Relaxed structures from a DFT study of cyclo[CCCHCHCHCH] adsorbed on Si-terminated tetragonal WSi2(112)

They can include metastable forms and reference structures, such as a clean host or a free molecule. Learned potentials proposed many of the starting structures, and made any amorphous part.

A slab (C6H4Si60W24), relaxed in rev-vdW-DF2 with the first 48 atoms held:
94
Lattice="12.8777 0 0 -3.2607 9.6582 0 0 0 27.5" pbc="T T F"
Si 3.079 3.092 6
Si 9.518 3.092 6
Si -0.154 6.311 6
Si 6.285 6.311 6
Si 3.051 9.531 6
Si 9.49 9.531 6
Si 5.51 2.3 6.67
Si 11.949 2.3 6.67
Si 2.276 5.519 6.67
Si 8.715 5.519 6.67
Si -0.957 8.739 6.67
Si 5.482 8.739 6.67
W 1.479 1.485 7.322
W 7.918 1.485 7.322
W 4.685 4.705 7.322
W 11.124 4.705 7.322
W 1.451 7.924 7.322
W 7.89 7.924 7.322
Si 3.887 0.671 7.973
Si 10.326 0.671 7.973
Si 0.654 3.89 7.973
Si 7.093 3.89 7.973
Si 3.86 7.109 7.973
Si 10.299 7.109 7.973
Si 3.085 3.098 8.643
Si 9.524 3.098 8.643
Si -0.148 6.317 8.643
Si 6.29 6.317 8.643
Si 3.057 9.537 8.643
Si 9.496 9.537 8.643
W 5.493 2.283 9.294
W 11.932 2.283 9.294
W 2.26 5.503 9.294
W 8.699 5.503 9.294
W -0.973 8.722 9.294
W 5.465 8.722 9.294
Si 1.462 1.468 9.946
Si 7.901 1.468 9.946
Si 4.668 4.688 9.946
Si 11.107 4.688 9.946
Si 1.435 7.907 9.946
Si 7.874 7.907 9.946
Si 3.893 0.676 10.616
Si 10.332 0.676 10.616
Si 0.66 3.896 10.616
Si 7.099 3.896 10.616
Si 3.866 7.115 10.616
Si 10.304 7.115 10.616
W 3.069 3.09 11.271
W 9.525 3.085 11.292
W -0.154 6.301 11.267
W 6.298 6.326 11.336
W 3.044 9.528 11.27
W 9.486 9.532 11.27
Si 5.494 2.293 11.876
Si 11.946 2.29 11.879
Si 2.273 5.506 11.882
Si 8.697 5.526 11.898
Si -0.959 8.737 11.874
Si 5.486 8.723 11.873
Si 7.87 1.475 12.736
Si 4.64 4.677 12.737
Si 11.12 4.678 12.725
Si 1.423 7.899 12.745
Si 7.899 7.923 12.703
Si 1.457 1.459 12.755
W 3.916 0.697 13.187
W 10.356 0.701 13.188
W 0.678 3.918 13.187
W 7.114 3.912 13.155
W 3.9 7.14 13.184
W 10.343 7.129 13.16
Si 3.046 3.102 13.895
Si 9.498 3.053 13.905
Si -0.19 6.301 13.881
Si 2.984 9.544 13.883
Si 9.466 9.484 13.881
Si 6.132 6.142 14.059
Si 5.325 9.001 14.332
Si 12.057 2.285 14.387
Si 5.453 2.486 14.377
Si 8.949 5.38 14.443
Si 2.206 5.711 14.392
Si -0.969 8.822 14.373
C 6.847 6.47 15.804
C 8.15 5.978 16.044
H 5.106 7.418 16.685
C 6.129 7.064 16.851
C 8.73 6.124 17.307
H 9.753 5.781 17.487
C 6.7 7.165 18.123
C 7.998 6.703 18.347
H 6.127 7.603 18.942
H 8.442 6.789 19.341

A slab (C6H4Si60W24), relaxed in rev-vdW-DF2 with the first 48 atoms held:
94
Lattice="12.8777 0 0 -3.2607 9.6582 0 0 0 27.5" pbc="T T F"
Si 3.079 3.092 6
Si 9.518 3.092 6
Si -0.154 6.311 6
Si 6.285 6.311 6
Si 3.051 9.531 6
Si 9.49 9.531 6
Si 5.51 2.3 6.67
Si 11.949 2.3 6.67
Si 2.276 5.519 6.67
Si 8.715 5.519 6.67
Si -0.957 8.739 6.67
Si 5.482 8.739 6.67
W 1.479 1.485 7.322
W 7.918 1.485 7.322
W 4.685 4.705 7.322
W 11.124 4.705 7.322
W 1.451 7.924 7.322
W 7.89 7.924 7.322
Si 3.887 0.671 7.973
Si 10.326 0.671 7.973
Si 0.654 3.89 7.973
Si 7.093 3.89 7.973
Si 3.86 7.109 7.973
Si 10.299 7.109 7.973
Si 3.085 3.098 8.643
Si 9.524 3.098 8.643
Si -0.148 6.317 8.643
Si 6.29 6.317 8.643
Si 3.057 9.537 8.643
Si 9.496 9.537 8.643
W 5.493 2.283 9.294
W 11.932 2.283 9.294
W 2.26 5.503 9.294
W 8.699 5.503 9.294
W -0.973 8.722 9.294
W 5.465 8.722 9.294
Si 1.462 1.468 9.946
Si 7.901 1.468 9.946
Si 4.668 4.688 9.946
Si 11.107 4.688 9.946
Si 1.435 7.907 9.946
Si 7.874 7.907 9.946
Si 3.893 0.676 10.616
Si 10.332 0.676 10.616
Si 0.66 3.896 10.616
Si 7.099 3.896 10.616
Si 3.866 7.115 10.616
Si 10.304 7.115 10.616
W 3.071 3.095 11.272
W 9.508 3.087 11.272
W -0.148 6.308 11.278
W 6.271 6.31 11.265
W 3.048 9.524 11.293
W 9.486 9.527 11.27
Si 5.494 2.305 11.884
Si 11.947 2.293 11.869
Si 2.294 5.516 11.884
Si 8.708 5.519 11.882
Si -0.951 8.732 11.878
Si 5.484 8.703 11.874
Si 1.435 1.468 12.75
Si 7.875 1.511 12.697
Si 11.074 4.688 12.749
Si 4.628 4.701 12.813
Si 1.427 7.898 12.786
Si 7.857 7.924 12.765
W 3.917 0.705 13.184
W 10.374 0.724 13.173
W 0.674 3.903 13.166
W 7.125 3.921 13.177
W 10.327 7.143 13.177
W 3.915 7.138 13.308
Si 3.005 3.101 13.892
Si 9.463 3.109 13.891
Si -0.259 6.311 13.879
Si 6.263 6.321 13.861
Si 2.951 9.528 13.919
Si 9.433 9.537 13.888
Si 5.289 9.188 14.307
Si 11.837 2.546 14.36
Si 5.371 2.578 14.389
Si 1.99 5.733 14.421
Si 8.613 5.747 14.398
Si -1.088 9.002 14.375
C 3.838 6.84 15.6
C 2.713 6.107 16.055
H 5.674 7.774 16.354
C 4.734 7.264 16.605
C 2.45 5.844 17.402
H 1.566 5.269 17.691
C 4.475 7.024 17.958
C 3.336 6.321 18.365
H 5.188 7.376 18.706
H 3.157 6.134 19.425

A slab (C6H4Si60W24), relaxed in rev-vdW-DF2 with the first 48 atoms held:
94
Lattice="12.8777 0 0 -3.2607 9.6582 0 0 0 27.5" pbc="T T F"
Si 3.079 3.092 6
Si 9.518 3.092 6
Si -0.154 6.311 6
Si 6.285 6.311 6
Si 3.051 9.531 6
Si 9.49 9.531 6
Si 5.51 2.3 6.67
Si 11.949 2.3 6.67
Si 2.276 5.519 6.67
Si 8.715 5.519 6.67
Si -0.957 8.739 6.67
Si 5.482 8.739 6.67
W 1.479 1.485 7.322
W 7.918 1.485 7.322
W 4.685 4.705 7.322
W 11.124 4.705 7.322
W 1.451 7.924 7.322
W 7.89 7.924 7.322
Si 3.887 0.671 7.973
Si 10.326 0.671 7.973
Si 0.654 3.89 7.973
Si 7.093 3.89 7.973
Si 3.86 7.109 7.973
Si 10.299 7.109 7.973
Si 3.085 3.098 8.643
Si 9.524 3.098 8.643
Si -0.148 6.317 8.643
Si 6.29 6.317 8.643
Si 3.057 9.537 8.643
Si 9.496 9.537 8.643
W 5.493 2.283 9.294
W 11.932 2.283 9.294
W 2.26 5.503 9.294
W 8.699 5.503 9.294
W -0.973 8.722 9.294
W 5.465 8.722 9.294
Si 1.462 1.468 9.946
Si 7.901 1.468 9.946
Si 4.668 4.688 9.946
Si 11.107 4.688 9.946
Si 1.435 7.907 9.946
Si 7.874 7.907 9.946
Si 3.893 0.676 10.616
Si 10.332 0.676 10.616
Si 0.66 3.896 10.616
Si 7.099 3.896 10.616
Si 3.866 7.115 10.616
Si 10.304 7.115 10.616
W 3.074 3.088 11.228
W 9.52 3.089 11.264
W -0.15 6.309 11.279
W 6.283 6.312 11.262
W 3.043 9.533 11.274
W 9.492 9.529 11.27
Si 5.526 2.276 11.884
Si 11.933 2.321 11.876
Si 2.258 5.526 11.891
Si 8.723 5.521 11.878
Si -0.95 8.736 11.874
Si 5.486 8.743 11.875
Si 1.43 1.409 12.713
Si 4.676 4.685 12.66
Si 7.873 1.477 12.826
Si 11.095 4.679 12.797
Si 1.465 7.876 12.789
Si 7.863 7.907 12.777
W 3.914 0.719 13.2
W 10.357 0.706 13.178
W 0.691 3.916 13.195
W 7.108 3.931 13.167
W 3.905 7.12 13.178
W 10.332 7.141 13.176
Si 2.957 2.974 13.748
Si 9.498 3.073 13.876
Si -0.131 6.237 13.918
Si 6.28 6.319 13.878
Si 3 9.528 13.914
Si 9.487 9.461 13.9
Si -0.681 2.174 14.36
Si 8.734 5.581 14.366
Si -0.681 8.598 14.351
Si 5.428 8.873 14.351
Si 5.245 2.892 14.551
Si 2.971 5.226 14.591
C 4.703 3.613 16.242
C 3.713 4.641 16.26
H 6.097 2.467 17.437
C 5.321 3.238 17.443
C 3.385 5.249 17.48
H 2.643 6.053 17.504
C 4.96 3.837 18.651
C 3.993 4.842 18.669
H 5.44 3.522 19.579
H 3.714 5.317 19.612

A slab (C6H4Si60W24), relaxed in rev-vdW-DF2 with the first 48 atoms held:
94
Lattice="12.8777 0 0 -3.2607 9.6582 0 0 0 27.5" pbc="T T F"
Si 3.079 3.092 6
Si 9.518 3.092 6
Si -0.154 6.311 6
Si 6.285 6.311 6
Si 3.051 9.531 6
Si 9.49 9.531 6
Si 5.51 2.3 6.67
Si 11.949 2.3 6.67
Si 2.276 5.519 6.67
Si 8.715 5.519 6.67
Si -0.957 8.739 6.67
Si 5.482 8.739 6.67
W 1.479 1.485 7.322
W 7.918 1.485 7.322
W 4.685 4.705 7.322
W 11.124 4.705 7.322
W 1.451 7.924 7.322
W 7.89 7.924 7.322
Si 3.887 0.671 7.973
Si 10.326 0.671 7.973
Si 0.654 3.89 7.973
Si 7.093 3.89 7.973
Si 3.86 7.109 7.973
Si 10.299 7.109 7.973
Si 3.085 3.098 8.643
Si 9.524 3.098 8.643
Si -0.148 6.317 8.643
Si 6.29 6.317 8.643
Si 3.057 9.537 8.643
Si 9.496 9.537 8.643
W 5.493 2.283 9.294
W 11.932 2.283 9.294
W 2.26 5.503 9.294
W 8.699 5.503 9.294
W -0.973 8.722 9.294
W 5.465 8.722 9.294
Si 1.462 1.468 9.946
Si 7.901 1.468 9.946
Si 4.668 4.688 9.946
Si 11.107 4.688 9.946
Si 1.435 7.907 9.946
Si 7.874 7.907 9.946
Si 3.893 0.676 10.616
Si 10.332 0.676 10.616
Si 0.66 3.896 10.616
Si 7.099 3.896 10.616
Si 3.866 7.115 10.616
Si 10.304 7.115 10.616
W 3.076 3.083 11.245
W 9.513 3.089 11.274
W -0.156 6.304 11.28
W 6.293 6.303 11.256
W 3.047 9.543 11.267
W 9.486 9.528 11.269
Si 5.5 2.304 11.876
Si 11.947 2.316 11.883
Si 2.271 5.515 11.883
Si 8.714 5.481 11.886
Si -0.963 8.734 11.88
Si 5.452 8.745 11.86
Si 7.914 7.934 12.604
Si 4.686 4.689 12.679
Si 1.46 1.449 12.786
Si 7.917 1.455 12.78
Si 11.086 4.68 12.848
Si 1.453 7.875 12.769
W 3.898 7.133 13.126
W 3.922 0.693 13.178
W 10.364 0.688 13.183
W 0.705 3.92 13.204
W 7.103 3.93 13.194
W 10.304 7.143 13.193
Si 3.093 3.02 13.822
Si 9.486 3.083 13.905
Si -0.138 6.238 13.912
Si 3.076 9.425 13.899
Si 9.503 9.505 13.886
Si 5.869 8.408 14.238
Si 8.405 5.869 14.309
Si 5.782 2.121 14.356
Si 12.092 2.27 14.368
Si -0.722 8.609 14.369
Si 2.801 5.316 14.52
Si 5.859 5.956 14.535
C 3.671 5.144 16.208
C 5.066 5.432 16.196
H 2.008 4.41 17.381
C 3.074 4.655 17.377
C 5.812 5.21 17.361
H 6.89 5.4 17.36
C 3.831 4.471 18.535
C 5.198 4.75 18.528
H 3.352 4.103 19.445
H 5.791 4.604 19.433

A slab (C6H4Si60W24), relaxed in rev-vdW-DF2 with the first 48 atoms held:
94
Lattice="12.8777 0 0 -3.2607 9.6582 0 0 0 27.5" pbc="T T F"
Si 3.079 3.092 6
Si 9.518 3.092 6
Si -0.154 6.311 6
Si 6.285 6.311 6
Si 3.051 9.531 6
Si 9.49 9.531 6
Si 5.51 2.3 6.67
Si 11.949 2.3 6.67
Si 2.276 5.519 6.67
Si 8.715 5.519 6.67
Si -0.957 8.739 6.67
Si 5.482 8.739 6.67
W 1.479 1.485 7.322
W 7.918 1.485 7.322
W 4.685 4.705 7.322
W 11.124 4.705 7.322
W 1.451 7.924 7.322
W 7.89 7.924 7.322
Si 3.887 0.671 7.973
Si 10.326 0.671 7.973
Si 0.654 3.89 7.973
Si 7.093 3.89 7.973
Si 3.86 7.109 7.973
Si 10.299 7.109 7.973
Si 3.085 3.098 8.643
Si 9.524 3.098 8.643
Si -0.148 6.317 8.643
Si 6.29 6.317 8.643
Si 3.057 9.537 8.643
Si 9.496 9.537 8.643
W 5.493 2.283 9.294
W 11.932 2.283 9.294
W 2.26 5.503 9.294
W 8.699 5.503 9.294
W -0.973 8.722 9.294
W 5.465 8.722 9.294
Si 1.462 1.468 9.946
Si 7.901 1.468 9.946
Si 4.668 4.688 9.946
Si 11.107 4.688 9.946
Si 1.435 7.907 9.946
Si 7.874 7.907 9.946
Si 3.893 0.676 10.616
Si 10.332 0.676 10.616
Si 0.66 3.896 10.616
Si 7.099 3.896 10.616
Si 3.866 7.115 10.616
Si 10.304 7.115 10.616
W 3.072 3.097 11.274
W 9.509 3.076 11.287
W -0.15 6.318 11.272
W 6.282 6.307 11.272
W 3.054 9.529 11.285
W 9.494 9.528 11.295
Si 5.502 2.295 11.893
Si 11.903 2.343 11.887
Si 2.279 5.524 11.875
Si 8.726 5.508 11.896
Si -0.968 8.727 11.884
Si 5.516 8.708 11.87
Si 1.507 1.464 12.639
Si 7.879 1.491 12.677
Si 4.653 4.704 12.744
Si 1.422 7.889 12.699
Si 7.849 7.885 12.779
Si 11.053 4.619 12.918
W 3.899 0.723 13.188
W 10.435 0.669 13.171
W 0.693 3.94 13.179
W 7.095 3.918 13.168
W 10.339 7.131 13.187
W 3.898 7.156 13.207
Si 3.025 3.097 13.888
Si -0.169 6.28 13.88
Si 6.262 6.317 13.899
Si 9.511 9.427 13.89
Si 2.881 9.522 13.887
Si 9.36 3.144 13.997
Si 5.138 9.235 14.31
Si -0.418 2.05 14.352
Si 5.365 2.596 14.415
Si 2.302 5.634 14.382
Si 8.661 5.657 14.437
Si -0.769 8.659 14.403
C 10.008 1.838 15.225
C 9.666 0.412 15.401
C 11.097 2.341 16.085
H 11.215 3.426 16.167
C 7.171 9.29 16.331
H 6.94 8.223 16.408
C 11.72 1.533 17.046
C 11.408 0.167 17.149
H -0.415 1.984 17.707
H 8.673 9.191 17.863
